Relaxed structures: Li4CuNBrCl

Biaxial strain was applied to Li4CuNBrCl in the (010) plane. Positive strain is tensile. Indices refer to the conventional cell of the ordered crystal (Imm2). The atoms and the rest of the lattice relaxed, so that the only stress is the imposed one.

Li4CuNBrCl (Imm2), relaxed in r2SCAN (our DFT code):
{"group": "Imm2", "cell": {"a": 3.648, "b": 6.119, "c": 11.744}, "sites": [["Br", "2b", 0, 0.5, 0.8202], ["Cl", "2b", 0, 0.5, 0.1844], ["Cu", "2a", 0, 0, 0.0012], ["Li", "4d", 0, 0.2746, 0.623], ["Li", "4d", 0, 0.2876, 0.3739], ["N", "2b", 0, 0.5, 0.5005]]}

Li4CuNBrCl (Imm2), relaxed in WC (SIESTA):
{"group": "Imm2", "cell": {"a": 3.647, "b": 6.131, "c": 11.726}, "sites": [["Br", "2b", 0, 0.5, 0.8201], ["Cl", "2b", 0, 0.5, 0.1846], ["Cu", "2a", 0, 0, 0.0011], ["Li", "4d", 0, 0.2726, 0.6229], ["Li", "4d", 0, 0.2864, 0.3738], ["N", "2b", 0, 0.5, 0.5007]]}

Li4CuNBrCl (Imm2), -1% biaxial strain in the (010) plane, relaxed in r2SCAN (our DFT code):
{"group": "Imm2", "cell": {"a": 3.612, "b": 6.159, "c": 11.627}, "sites": [["Br", "2b", 0, 0.5, 0.8214], ["Cl", "2b", 0, 0.5, 0.1836], ["Cu", "2a", 0, 0, 0.0013], ["Li", "4d", 0, 0.2749, 0.6234], ["Li", "4d", 0, 0.2885, 0.3732], ["N", "2b", 0, 0.5, 0.5005]]}

Li4CuNBrCl (Imm2), -1% biaxial strain in the (010) plane, relaxed in PBEsol (our DFT code):
{"group": "Imm2", "cell": {"a": 3.586, "b": 6.123, "c": 11.567}, "sites": [["Br", "2b", 0, 0.5, 0.821], ["Cl", "2b", 0, 0.5, 0.1839], ["Cu", "2a", 0, 0, 0.0011], ["Li", "4d", 0, 0.2736, 0.6239], ["Li", "4d", 0, 0.2878, 0.3727], ["N", "2b", 0, 0.5, 0.5007]]}

Li4CuNBrCl (Imm2), -1% biaxial strain in the (010) plane, relaxed in WC (SIESTA):
{"group": "Imm2", "cell": {"a": 3.61, "b": 6.173, "c": 11.609}, "sites": [["Br", "2b", 0, 0.5, 0.8215], ["Cl", "2b", 0, 0.5, 0.1836], ["Cu", "2a", 0, 0, 0.001], ["Li", "4d", 0, 0.273, 0.6233], ["Li", "4d", 0, 0.2874, 0.3732], ["N", "2b", 0, 0.5, 0.5008]]}

Li4CuNBrCl (Imm2), -0.5% biaxial strain in the (010) plane, relaxed in r2SCAN (our DFT code):
{"group": "Imm2", "cell": {"a": 3.63, "b": 6.139, "c": 11.686}, "sites": [["Br", "2b", 0, 0.5, 0.8208], ["Cl", "2b", 0, 0.5, 0.184], ["Cu", "2a", 0, 0, 0.0013], ["Li", "4d", 0, 0.2747, 0.6232], ["Li", "4d", 0, 0.288, 0.3735], ["N", "2b", 0, 0.5, 0.5005]]}

Li4CuNBrCl (Imm2), -0.5% biaxial strain in the (010) plane, relaxed in PBEsol (our DFT code):
{"group": "Imm2", "cell": {"a": 3.605, "b": 6.101, "c": 11.625}, "sites": [["Br", "2b", 0, 0.5, 0.8203], ["Cl", "2b", 0, 0.5, 0.1844], ["Cu", "2a", 0, 0, 0.0011], ["Li", "4d", 0, 0.2734, 0.6237], ["Li", "4d", 0, 0.2874, 0.373], ["N", "2b", 0, 0.5, 0.5007]]}

Li4CuNBrCl (Imm2), -0.5% biaxial strain in the (010) plane, relaxed in WC (SIESTA):
{"group": "Imm2", "cell": {"a": 3.628, "b": 6.152, "c": 11.667}, "sites": [["Br", "2b", 0, 0.5, 0.8208], ["Cl", "2b", 0, 0.5, 0.1841], ["Cu", "2a", 0, 0, 0.0011], ["Li", "4d", 0, 0.2728, 0.6231], ["Li", "4d", 0, 0.2869, 0.3735], ["N", "2b", 0, 0.5, 0.5008]]}

Li4CuNBrCl (Imm2), +0.5% biaxial strain in the (010) plane, relaxed in r2SCAN (our DFT code):
{"group": "Imm2", "cell": {"a": 3.666, "b": 6.099, "c": 11.803}, "sites": [["Br", "2b", 0, 0.5, 0.8196], ["Cl", "2b", 0, 0.5, 0.1848], ["Cu", "2a", 0, 0, 0.0012], ["Li", "4d", 0, 0.2745, 0.6228], ["Li", "4d", 0, 0.2871, 0.3742], ["N", "2b", 0, 0.5, 0.5005]]}

Li4CuNBrCl (Imm2), +0.5% biaxial strain in the (010) plane, relaxed in PBEsol (our DFT code):
{"group": "Imm2", "cell": {"a": 3.641, "b": 6.059, "c": 11.742}, "sites": [["Br", "2b", 0, 0.5, 0.8191], ["Cl", "2b", 0, 0.5, 0.1853], ["Cu", "2a", 0, 0, 0.001], ["Li", "4d", 0, 0.2731, 0.6233], ["Li", "4d", 0, 0.2864, 0.3737], ["N", "2b", 0, 0.5, 0.5007]]}

Li4CuNBrCl (Imm2), +0.5% biaxial strain in the (010) plane, relaxed in WC (SIESTA):
{"group": "Imm2", "cell": {"a": 3.665, "b": 6.109, "c": 11.784}, "sites": [["Br", "2b", 0, 0.5, 0.8194], ["Cl", "2b", 0, 0.5, 0.1851], ["Cu", "2a", 0, 0, 0.001], ["Li", "4d", 0, 0.2724, 0.6227], ["Li", "4d", 0, 0.2859, 0.3742], ["N", "2b", 0, 0.5, 0.5007]]}

Li4CuNBrCl (Imm2), +1% biaxial strain in the (010) plane, relaxed in r2SCAN (our DFT code):
{"group": "Imm2", "cell": {"a": 3.685, "b": 6.079, "c": 11.862}, "sites": [["Br", "2b", 0, 0.5, 0.819], ["Cl", "2b", 0, 0.5, 0.1851], ["Cu", "2a", 0, 0, 0.0011], ["Li", "4d", 0, 0.2743, 0.6226], ["Li", "4d", 0, 0.2867, 0.3745], ["N", "2b", 0, 0.5, 0.5005]]}

Li4CuNBrCl (Imm2), +1% biaxial strain in the (010) plane, relaxed in PBEsol (our DFT code):
{"group": "Imm2", "cell": {"a": 3.659, "b": 6.038, "c": 11.801}, "sites": [["Br", "2b", 0, 0.5, 0.8185], ["Cl", "2b", 0, 0.5, 0.1857], ["Cu", "2a", 0, 0, 0.0009], ["Li", "4d", 0, 0.273, 0.6231], ["Li", "4d", 0, 0.2859, 0.374], ["N", "2b", 0, 0.5, 0.5006]]}

Li4CuNBrCl (Imm2), +1% biaxial strain in the (010) plane, relaxed in WC (SIESTA):
{"group": "Imm2", "cell": {"a": 3.683, "b": 6.088, "c": 11.843}, "sites": [["Br", "2b", 0, 0.5, 0.8188], ["Cl", "2b", 0, 0.5, 0.1855], ["Cu", "2a", 0, 0, 0.001], ["Li", "4d", 0, 0.2723, 0.6225], ["Li", "4d", 0, 0.2854, 0.3745], ["N", "2b", 0, 0.5, 0.5007]]}

Li4CuNBrCl (Imm2), +1% biaxial strain in the (010) plane, other dimensions held, relaxed in r2SCAN (our DFT code):
{"group": "Imm2", "cell": {"a": 3.685, "b": 6.119, "c": 11.862}, "sites": [["Br", "2b", 0, 0.5, 0.8193], ["Cl", "2b", 0, 0.5, 0.1851], ["Cu", "2a", 0, 0, 0.0011], ["Li", "4d", 0, 0.2751, 0.6226], ["Li", "4d", 0, 0.2874, 0.3745], ["N", "2b", 0, 0.5, 0.5004]]}

Li4CuNBrCl (Imm2), +1% biaxial strain in the (010) plane, other dimensions held, relaxed in PBEsol (our DFT code):
{"group": "Imm2", "cell": {"a": 3.659, "b": 6.08, "c": 11.801}, "sites": [["Br", "2b", 0, 0.5, 0.8188], ["Cl", "2b", 0, 0.5, 0.1856], ["Cu", "2a", 0, 0, 0.0009], ["Li", "4d", 0, 0.2738, 0.6231], ["Li", "4d", 0, 0.2867, 0.374], ["N", "2b", 0, 0.5, 0.5006]]}

Li4CuNBrCl (Imm2), +1% biaxial strain in the (010) plane, other dimensions held, relaxed in WC (SIESTA):
{"group": "Imm2", "cell": {"a": 3.683, "b": 6.131, "c": 11.843}, "sites": [["Br", "2b", 0, 0.5, 0.8192], ["Cl", "2b", 0, 0.5, 0.1854], ["Cu", "2a", 0, 0, 0.0009], ["Li", "4d", 0, 0.273, 0.6225], ["Li", "4d", 0, 0.2862, 0.3745], ["N", "2b", 0, 0.5, 0.5007]]}
